Relaxed structures: amorphous As30Ge18Si10Te34.4Se7.6

A learned potential made each cell by melting and quenching, and set its density. DFT then relaxed only the atoms.

A cell of the glass (As24Ge14Se6Si8Te27), relaxed in r2SCAN-D3:
79
Lattice="13.441 0 0 0 13.441 0 0 0 13.441" pbc="T T T"
Te 8.316 4.512 0.64
Te 0.51 8.617 0.622
Te 4.064 1.64 0.986
Ge 4.39 4.274 1.131
Ge 1.24 2.624 1.362
Te 11.732 3.291 1.49
Te 10.461 7.749 1.81
As 2.173 5.046 1.883
As 12.464 5.774 2.012
Te 12.659 12.733 1.966
Se 8.795 0.425 2.054
Te 7.008 10.326 2.081
Te 2.918 11.32 2.156
As 7.117 6.202 2.292
Te 3.988 7.829 2.946
Ge 1.495 9.191 3.116
As 5.78 4.318 3.201
Si 4.818 10.19 3.309
Si 10.6 13.235 3.337
Si 7.747 12.326 3.421
Se 1.575 2.083 3.773
As 9.062 6.212 3.836
Si 0.124 0.381 4.092
Ge 11.176 3.184 4.066
Te 8.626 3.367 4.305
Se 9.633 11.472 4.424
As 5.646 13.145 4.36
Te 12.495 5.338 4.664
Ge 4.837 5.936 4.768
As 11.528 1.046 5.135
As 7.884 8.025 5.147
As 1.125 12.202 5.544
Te 11.882 8.731 5.708
Te 5.181 10.926 5.69
Te 6.239 1.481 6.195
Te 2.749 5.468 6.19
Si 6.687 6.409 6.373
As 12.662 11.036 6.761
Ge 9.522 8.598 6.961
Se 2.173 2.031 7.227
Te 8.367 4.619 7.225
As 3.426 7.605 7.522
As 0.667 0.227 7.557
As 1.233 9.956 7.735
Te 9.01 11.075 7.716
Si 4.302 1.431 7.878
Te 12.42 4.767 8.08
Se 5.731 7.242 8.289
As 10.16 0.969 8.402
Ge 2.012 12.05 8.885
As 4.403 12.744 8.888
Te 4.828 3.661 9.031
As 9.827 7.434 9.219
Ge 11.282 2.906 9.501
Ge 2.025 6.716 9.464
Ge 1.149 4.267 9.575
As 7.378 10.471 9.64
As 8.18 5.643 9.698
Te 0.254 8.652 9.735
Te 7.961 1.345 9.803
As 11.505 12.937 9.932
Si 8.94 9.069 10.727
Te 13.032 1.488 10.864
As 9.742 4.151 11.018
Ge 7.911 12.465 10.973
Ge 3.924 13.242 11.246
As 5.598 2.872 11.406
As 11.072 6.219 11.438
Te 1.798 11.715 11.465
Te 3.567 6.912 11.65
Te 10.934 10.12 11.905
As 3.368 2.103 11.959
As 10.154 12.597 11.981
Te 13.318 4.861 12.133
Se 7.759 8.029 12.426
Ge 5.69 5.176 12.528
Te 5.928 12.318 12.662
Si 9.437 6.646 13.21
Ge 1.656 6.413 13.375

A cell of the glass (As24Ge15Se6Si8Te28), relaxed in r2SCAN-D3:
81
Lattice="13.5586 0 0 0 13.5586 0 0 0 13.5586" pbc="T T T"
Si 7.912 1.31 0.124
Te 4.73 9.871 0.076
As 9.157 3.284 0.379
Si 2.658 8.483 0.464
As 4.755 0.996 0.621
Ge 13.102 4.193 0.712
Si 9.276 8.705 0.699
Te 11.513 2.003 0.964
As 2.943 6.196 1.041
Te 10.342 6.622 1.631
As 6.773 0.118 1.831
Te 7.297 4.128 2.078
As 8.02 10.069 2.298
Te 1.209 9.081 2.397
As 5.642 2.139 2.627
Te 9.999 11.819 2.646
Te 4.784 6.706 2.836
Te 1.666 4.077 3.771
Te 1.692 0.071 4.034
As 10.85 7.609 3.988
Te 11.213 3.757 4.148
Ge 2.952 8.077 4.143
Si 8.819 8.875 4.199
As 9.55 5.669 4.819
Se 7.01 7.763 5.033
Se 13.412 10.21 5.084
Ge 9.466 12.503 5.124
Se 3.843 10.039 5.157
Si 13.324 4.288 5.397
As 7.439 0.368 5.468
As 13.381 6.636 5.63
Te 5.592 4.116 5.778
Te 11.701 13.53 5.847
As 3.132 0.385 6.009
Ge 3.001 4.384 6.005
As 9.654 10.208 6.019
Ge 2.182 6.795 6.153
Te 8.673 2.525 6.415
Ge 1.836 10.326 6.43
Ge 12.053 10.789 7.023
Se 13.531 2.794 7.138
Ge 7.661 7.512 7.318
Te 9.789 5.952 7.422
As 2.326 2.478 7.452
As 1.66 12.527 7.55
Si 7.143 13.216 7.688
Si 6.601 3.101 7.915
Te 6.222 10.909 7.922
Te 12.904 7.65 8.034
As 1.885 8.406 8.044
Ge 10.75 1.48 8.118
As 8.545 9.689 8.134
As 5.548 6.466 8.196
As 5.498 1.099 8.647
Se 9.234 13.074 8.813
Te 2.599 4.898 9.419
Se 6.791 4.772 9.476
Te 3.184 11.927 9.591
Te 5.117 8.257 10.14
Te 13.392 0.786 10.318
Te 9.376 3.073 10.428
Te 12.693 11.582 10.432
Si 8.516 0.809 10.683
As 6.214 0.339 10.881
Ge 0.803 3.498 10.872
Ge 3.126 6.73 11.115
Te 11.325 8.635 11.237
Ge 1.494 10.966 11.351
Te 12.331 5.091 11.77
As 1.473 8.401 11.968
Te 8.31 7.502 12.211
Te 8.39 11.167 12.211
As 6.047 2.237 12.437
As 9.533 13.497 12.581
Ge 5.786 7.618 12.747
As 4.456 5.536 12.824
Ge 0.16 0.618 13.035
Ge 12.869 7.398 13.08
As 10.672 10.283 13.144
Te 1.798 2.822 13.302
Te 2.032 12.194 13.55

A cell of the glass (As24Ge14Se6Si8Te27), relaxed in r2SCAN-D3:
79
Lattice="13.441 0 0 0 13.441 0 0 0 13.441" pbc="T T T"
Ge 10.081 2.475 0.061
Te 8.452 8.841 0.139
Te 12.983 5.081 0.321
Ge 10.74 10.26 0.473
As 0.772 8.802 0.726
Te 2.969 12.587 0.683
Ge 7.081 11.206 0.814
Ge 0.708 11.255 1.07
Te 0.939 2.821 1.246
As 4.824 4.109 1.348
As 10.063 0.399 1.433
As 10.662 4.516 1.352
Te 5.981 7.386 1.673
As 3.71 6.165 2.137
Te 7.848 1.345 2.576
Ge 11.216 9.543 2.846
As 4.585 2.427 3.095
As 11.321 2.845 3.131
Te 2.994 9.804 3.269
As 7.295 10.763 3.364
Te 13.061 11.357 3.468
Se 11.704 7.252 3.561
Ge 5.468 8.997 3.658
Te 8.119 5.155 3.839
As 2.459 2.792 4.235
As 9.211 2.766 4.429
Si 3.999 5.893 4.491
Ge 9.471 10.15 4.485
Ge 4.308 12.451 4.598
Ge 7.601 12.943 4.585
Si 9.954 6.638 4.908
Te 1.972 0.324 5.051
Te 12.5 3.992 5.121
Se 1.81 6.268 5.077
As 4.627 3.681 5.193
As 1.781 8.653 5.285
Te 9.973 12.528 5.469
As 5.495 7.459 5.571
Te 6.029 0.681 6.137
As 8.949 8.416 6.145
As 10.578 5.062 6.601
Si 3.754 8.746 6.582
Te 4.625 11.055 6.931
Te 12.575 10.535 7.028
Si 10.879 8.701 7.551
Te 12.275 6.618 7.828
Te 3.231 1.734 7.883
Se 6.208 5.614 7.994
Te 12.508 0.958 8.058
Se 8.38 2.621 8.545
Te 2.872 7.702 8.718
Si 11.824 12.134 8.888
Si 1.362 0.726 9.207
Si 5.16 7.002 9.442
Se 9.671 11.708 9.493
Te 2.062 11.825 9.747
Te 6.409 9.173 9.755
Ge 10.348 9.383 9.807
As 4.094 3.183 9.925
Ge 6.971 4.25 9.945
As 1.836 4.148 10.044
Ge 8.945 1.614 10.526
As 12.66 9.029 10.699
Ge 13.162 11.416 10.722
Te 9.214 5.791 10.911
Ge 8.509 8.224 10.931
As 1.157 2.009 11.203
Se 11.127 2.079 11.383
As 7.351 0.345 11.84
As 3.557 1.651 11.848
Te 4.963 5.949 11.753
As 2.38 5.384 12.117
Te 2.308 8.913 12.063
Te 7.54 2.846 12.644
Te 12.709 12.741 12.926
As 12.091 8.358 12.984
As 9.033 12.424 13.165
Te 4.392 10.358 13.291
Si 3.04 3.439 13.363

A cell of the glass (As24Ge15Se6Si8Te28), relaxed in r2SCAN-D3:
81
Lattice="13.5586 0 0 0 13.5586 0 0 0 13.5586" pbc="T T T"
As 4.038 8.551 0.34
Ge 1.28 8.253 0.376
As 4.646 10.939 0.758
Te 8.314 0.256 0.893
As 6.2 7.554 1.201
As 11.778 1.725 1.545
As 0.731 11.583 1.626
Ge 9.414 2.75 1.705
Te 1.729 4.627 1.67
Te 11.781 9.584 2.078
Te 6.608 9.885 2.254
Ge 13.022 3.597 2.533
As 0.715 9.415 2.772
Te 2.463 13.214 2.812
Se 11.428 5.405 2.882
Te 5.161 2.455 3.25
As 7.063 4.262 3.574
As 4.352 6.82 3.908
Ge 2.441 5.191 4.128
Te 8.405 7.406 4.323
Te 9.264 1.087 4.544
Te 6.298 12.599 4.576
Te 0.123 2.717 4.894
Ge 3.73 12.169 4.864
Si 11.782 5.796 5.096
As 3.884 3.498 5.3
As 5.655 5.295 5.339
As 10.981 8.072 5.37
Ge 8.449 3.359 5.454
Se 13.332 12.144 5.559
As 0.509 5.121 5.778
Te 2.678 9.968 5.776
Ge 4.508 8.12 5.949
As 9.588 11.347 5.953
Ge 6.971 8.691 6.088
Se 3.173 0.201 6.61
As 7.188 11.131 6.591
As 10.308 0.036 6.705
Se 13.362 8.567 6.691
Te 10.399 4.47 6.803
Si 1.065 13.128 7.202
Si 12.831 10.678 7.321
Te 6.729 2.138 7.363
Te 3.494 6.364 7.828
Ge 10.305 8.192 7.779
As 10.574 10.631 8.134
Te 13.385 1.558 8.207
Te 7.782 7.871 8.41
Ge 8.794 0.895 8.506
As 13.229 5.86 8.819
As 0.951 11.461 8.922
As 3.165 2.151 9.325
Ge 1.213 7.861 9.389
Se 10.174 2.602 9.539
Ge 5.441 3.015 9.618
As 11.209 6.9 9.727
Te 5.485 12.202 9.803
Te 5.174 5.58 9.929
Ge 13.27 13.303 10.038
As 8.157 12.782 10.298
As 3.399 0.077 10.647
Si 0.607 4.923 10.81
Te 12.213 9.085 10.774
Te 11.027 12.624 11.182
Si 10.332 1.52 11.538
Ge 2.319 3.26 11.502
Se 1.953 6.665 11.501
As 4.92 8.46 11.551
Si 6.301 2.309 11.796
Si 8.163 0.922 12.07
Ge 5.763 10.701 12.071
Te 0.742 1.057 12.218
Te 8.283 10.161 12.338
As 7.18 7.751 12.413
Te 12.408 4.778 12.69
Te 1.674 10.73 12.794
Te 4.503 0.891 12.885
Si 12.1 2.314 12.871
Te 9.149 4.485 13.106
Te 11.312 8.133 13.333
Te 6.372 4.275 13.363

A cell of the glass (As24Ge14Se6Si8Te28), relaxed in r2SCAN-D3:
80
Lattice="13.5103 0 0 0 13.5103 0 0 0 13.5103" pbc="T T T"
Te 2.189 8.136 0.056
Te 1.745 12.799 0.08
Ge 2.085 5.554 0.219
Se 12.135 6.191 0.213
Te 13.249 2.391 0.57
Te 6.058 5.875 0.692
Te 11.635 9.468 1.37
Te 9.196 13.347 1.404
As 12.318 11.852 2.24
As 7.902 11.355 2.515
Te 2.287 4.602 2.631
Ge 4.822 5.077 2.901
Te 5.995 9.042 3.08
Te 0.805 10.434 3.182
Te 9.412 7.8 3.348
Te 6.292 3.089 3.634
Ge 11.829 6.623 4.005
As 4.646 11.12 4.048
As 6.49 12.784 3.996
Te 10.263 4.245 4.074
Si 9.382 10.27 4.138
Se 1.679 12.626 4.218
Ge 4.979 7.089 4.424
Ge 7.868 5.623 4.531
As 11.442 11.441 4.583
Te 2.452 7.78 4.869
Te 9.987 0.122 5.049
Te 0.327 1.606 5.81
Te 3.981 1.84 5.903
Si 7.907 12.402 5.865
As 6.652 1.972 6.24
Te 0.424 4.363 6.195
As 8.273 10.109 6.264
Se 11.57 7.274 6.387
As 4.584 11.088 6.512
Ge 2.277 12.084 6.486
As 9.994 3.703 6.654
As 4.294 4.75 6.71
Si 3.623 8.938 6.777
As 8.371 5.521 7.041
Te 5.607 7.353 7.071
Si 11.764 5.202 7.249
Te 0.569 10.366 7.496
As 2.094 0.788 7.612
Ge 6.491 4.027 7.603
Te 10.387 10.561 7.756
Te 7.284 13.451 8.106
As 1.45 6.825 8.205
As 2.439 9.028 8.812
Ge 3.156 5.146 8.887
Se 11.255 0.941 8.987
Ge 9.628 12.722 9.226
Si 11.735 5.704 9.531
Se 1.732 3.447 9.844
As 4.339 0.675 9.88
Te 6.132 10.288 9.934
Ge 13.006 13.085 10.025
As 6.587 4.207 10.072
As 10.436 7.569 10.342
As 4.876 5.922 10.437
As 0.326 6.493 10.355
As 12.655 8.665 10.625
Te 10.741 3.876 10.895
Si 5.772 2.187 11.077
Ge 4.785 12.15 11.209
Si 2.737 1.893 11.255
As 9.124 11.216 11.278
Te 2.426 11.126 11.526
Te 8.149 1.576 11.607
Ge 0.578 0.982 11.948
Te 11.602 11.79 11.981
Te 6.194 8.682 12.204
As 10.055 6.074 12.319
As 0.113 4.514 12.589
Ge 4.199 4.941 12.628
Si 8.002 12.825 12.74
As 4.328 2.54 12.915
Ge 13.156 8.392 13.031
Te 8.696 9.139 13.325
Se 5.804 12.463 13.355

A cell of the glass (As24Ge14Se6Si8Te27), relaxed in r2SCAN-D3:
79
Lattice="13.441 0 0 0 13.441 0 0 0 13.441" pbc="T T T"
Ge 3.552 9.717 0.048
Te 12.101 5.052 0.263
Te 3.719 12.323 0.262
As 13.301 8.834 0.526
Ge 8.517 10.461 0.717
Te 12.5 12.025 0.761
As 9.036 12.875 0.808
Te 1.526 4.939 0.898
Te 8.463 4.108 1.061
As 6.457 5.829 1.335
Se 11.114 2.097 1.416
Te 9.88 8.261 1.359
Ge 1.183 7.323 1.905
As 6.504 9.648 1.915
Ge 4.035 5.003 2.124
As 2.026 1.665 2.446
As 4.417 2.445 2.374
Te 3.472 8.524 2.387
As 10.885 13.307 2.404
As 7.694 7.627 2.646
Ge 2.776 12.781 2.625
Te 0.808 11.39 3.616
Se 4.821 12.34 3.942
Ge 6.748 0.65 4.05
Te 13.356 7.466 4.15
Te 9.468 10.654 4.379
Te 11.121 4.853 4.553
Ge 3.958 2.977 4.694
Te 3.917 5.551 4.765
Ge 0.603 4.874 4.921
Te 1.721 1.705 5.092
Te 9.859 2.232 5.103
Te 8.393 12.763 5.822
Ge 1.841 10.967 5.987
Te 6.138 9.471 6.064
Ge 4.23 11.66 6.188
Te 5.911 2.115 6.251
Se 2.171 8.578 6.275
As 7.756 7.29 6.469
Ge 9.515 9.008 6.525
As 11.744 8.101 6.844
Si 11.609 5.754 6.926
Se 13.436 11.565 7.399
Si 4.655 0.197 7.472
As 0.412 5.397 7.526
Ge 4.18 8.78 7.563
Ge 10.352 2.456 7.651
Se 12.585 1.611 8.056
As 9.922 4.775 8.249
Te 9.659 10.588 8.592
Te 4.689 6.463 8.708
As 2.772 0.553 8.898
Si 13.199 3.615 8.946
As 6.361 12.881 8.946
As 0.439 9.843 9.03
Te 7.301 7.249 9.056
Si 11.608 9.038 9.059
As 9.388 1.122 9.495
As 6.987 1.766 9.538
As 3.429 2.812 9.753
Te 4.07 10.043 9.893
As 11.379 4.631 10.19
As 4.316 12.63 10.336
As 1.292 3.585 10.788
Te 1.432 7.161 10.898
Se 10.805 8.12 11.003
Si 10.166 2.777 11.112
Te 0.595 11.359 11.175
Te 7.426 10.484 11.775
As 8.097 3.749 11.938
As 6.882 1.595 11.98
Te 0.513 1.389 12.07
Te 4.415 2.527 12.196
Ge 12.64 7.177 12.276
Si 1.501 9.269 12.329
Te 5.743 6.654 12.426
As 10.718 12.678 12.385
Si 11.456 1.518 12.623
Si 5.818 9.095 13.12
